Relaxed crystal structures

CdZnW2N4 (P-3m1), relaxed in r2SCAN+rVV10:
{"group": "P-3m1", "cell": {"a": 2.927, "c": 11.286}, "sites": [["Cd", "1a", 0, 0, 0], ["Zn", "1b", 0, 0, 0.5], ["W", "2d", "1/3", "2/3", 0.7367], ["N", "2d", "1/3", "2/3", 0.1514], ["N", "2d", "1/3", "2/3", 0.3779]]}

CdZnW2N4 (P3m1), relaxed in r2SCAN+rVV10:
{"group": "P3m1", "cell": {"a": 2.937, "c": 11.958}, "sites": [["W", "1a", 0, 0, 0], ["W", "1a", 0, 0, 0.5272], ["N", "1b", "1/3", "2/3", 0.1055], ["Cd", "1c", "2/3", "1/3", 0.2468], ["N", "1c", "2/3", "1/3", 0.4281], ["N", "1c", "2/3", "1/3", 0.6386], ["Zn", "1b", "1/3", "2/3", 0.7426], ["N", "1b", "1/3", "2/3", 0.8993]]}

CdWN2 (P63mc), no spin, relaxed in r2SCAN+rVV10:
{"group": "P6_3mc", "cell": {"a": 2.954, "c": 12.562}, "sites": [["W", "2a", 0, 0, 0], ["N", "2b", "1/3", "2/3", 0.1008], ["Cd", "2b", "1/3", "2/3", 0.7352], ["N", "2b", "1/3", "2/3", 0.9061]]}

HgCdSn2P4 (I-4), relaxed in r2SCAN+rVV10:
{"group": "I-4", "cell": {"a": 5.9, "c": 11.568}, "sites": [["Cd", "2a", 0, 0, 0], ["Hg", "2c", 0, 0.5, 0.25], ["Sn", "2d", 0, 0.5, 0.75], ["Sn", "2b", 0, 0, 0.5], ["P", "8g", 0.2499, 0.244, 0.3749]]}

SrCdHf2N4 (R-3m), relaxed in r2SCAN+rVV10:
{"group": "R-3m", "cell": {"a": 3.305, "c": 33.808}, "sites": [["Cd", "3a", 0, 0, 0], ["Sr", "3b", 0, 0, 0.5], ["Hf", "6c", 0, 0, 0.2543], ["N", "6c", 0, 0, 0.1141], ["N", "6c", 0, 0, 0.3792]]}

Ta2Ru4CdSn (P4/mmm), relaxed in r2SCAN+rVV10:
{"group": "P4/mmm", "cell": {"a": 4.456, "c": 6.297}, "sites": [["Cd", "1a", 0, 0, 0], ["Sn", "1d", 0.5, 0.5, 0.5], ["Ta", "1c", 0.5, 0.5, 0], ["Ta", "1b", 0, 0, 0.5], ["Ru", "4i", 0, 0.5, 0.2529]]}

TaRu2Cd (Fm-3m), relaxed in r2SCAN+rVV10:
{"group": "Fm-3m", "cell": {"a": 6.295}, "sites": [["Cd", "4a", 0, 0, 0], ["Ta", "4b", 0.5, 0.5, 0.5], ["Ru", "8c", 0.25, 0.25, 0.25]]}

Ta2Ru4CdSn (I41/amd), relaxed in r2SCAN+rVV10:
{"group": "I4_1/amd", "origin": 1, "cell": {"a": 6.302, "c": 12.595}, "sites": [["Cd", "4a", 0, 0, 0], ["Sn", "4b", 0, 0, 0.5], ["Ta", "8e", 0, 0, 0.2479], ["Ru", "16f", 0.2543, 0.25, 0.125]]}

Hf2Ru4CdTe (I41/amd), relaxed in PBEsol:
{"group": "I4_1/amd", "origin": 1, "cell": {"a": 6.37, "c": 12.701}, "sites": [["Cd", "4a", 0, 0, 0], ["Te", "4b", 0, 0, 0.5], ["Hf", "8e", 0, 0, 0.2447], ["Ru", "16f", 0.2608, 0.25, 0.125]]}

Ta2Ru4CdGe (I41/amd), relaxed in r2SCAN+rVV10:
{"group": "I4_1/amd", "origin": 1, "cell": {"a": 6.221, "c": 12.374}, "sites": [["Cd", "4a", 0, 0, 0], ["Ge", "4b", 0, 0, 0.5], ["Ta", "8e", 0, 0, 0.247], ["Ru", "16f", 0.2635, 0.25, 0.125]]}

Nb2Ru4CdSn (I41/amd), relaxed in r2SCAN+rVV10:
{"group": "I4_1/amd", "origin": 1, "cell": {"a": 6.313, "c": 12.615}, "sites": [["Cd", "4a", 0, 0, 0], ["Sn", "4b", 0, 0, 0.5], ["Nb", "8e", 0, 0, 0.248], ["Ru", "16f", 0.2543, 0.25, 0.125]]}

MgHf2Ir4Cd (I41/amd), relaxed in PBEsol:
{"group": "I4_1/amd", "origin": 1, "cell": {"a": 6.375, "c": 12.659}, "sites": [["Cd", "4a", 0, 0, 0], ["Mg", "4b", 0, 0, 0.5], ["Hf", "8e", 0, 0, 0.2457], ["Ir", "16f", 0.2613, 0.25, 0.125]]}

CdAu2SnO4 (P2/m), relaxed in r2SCAN+rVV10:
{"group": "P2/m", "cell": {"a": 5.859, "b": 3.259, "c": 6.533, "beta": 109.95}, "sites": [["Cd", "1a", 0, 0, 0], ["Sn", "1e", 0.5, 0.5, 0], ["Au", "1g", 0.5, 0, 0.5], ["Au", "1f", 0, 0.5, 0.5], ["O", "2m", 0.4267, 0, 0.1721], ["O", "2n", 0.8623, 0.5, 0.1675]]}

CdGa2GeAs4 (I-4), relaxed in r2SCAN+rVV10:
{"group": "I-4", "cell": {"a": 5.747, "c": 11.49}, "sites": [["Ga", "2a", 0, 0, 0], ["Ga", "2c", 0, 0.5, 0.25], ["Cd", "2d", 0, 0.5, 0.75], ["Ge", "2b", 0, 0, 0.5], ["As", "8g", 0.2368, 0.2592, 0.3783]]}

CdIn2PbP4 (I-42m), no spin, relaxed in r2SCAN+rVV10:
{"group": "I-42m", "cell": {"a": 5.934, "c": 11.844}, "sites": [["In", "4d", 0, 0.5, 0.25], ["Cd", "2a", 0, 0, 0], ["Pb", "2b", 0, 0, 0.5], ["P", "8i", 0.2535, 0.2535, 0.3728]]}

CdGa2GeAs4 (P2221), relaxed in r2SCAN+rVV10:
{"group": "P222_1", "cell": {"a": 5.82, "b": 11.366, "c": 5.741}, "sites": [["Cd", "2c", 0, 0.1279, 0.25], ["Ge", "2d", 0.5, 0.8717, 0.25], ["Ga", "2d", 0.5, 0.3784, 0.25], ["Ga", "2c", 0, 0.6222, 0.25], ["As", "2a", 0.271, 0, 0], ["As", "2b", 0.2427, 0.5, 0], ["As", "4e", 0.7432, 0.257, 0.9873]]}
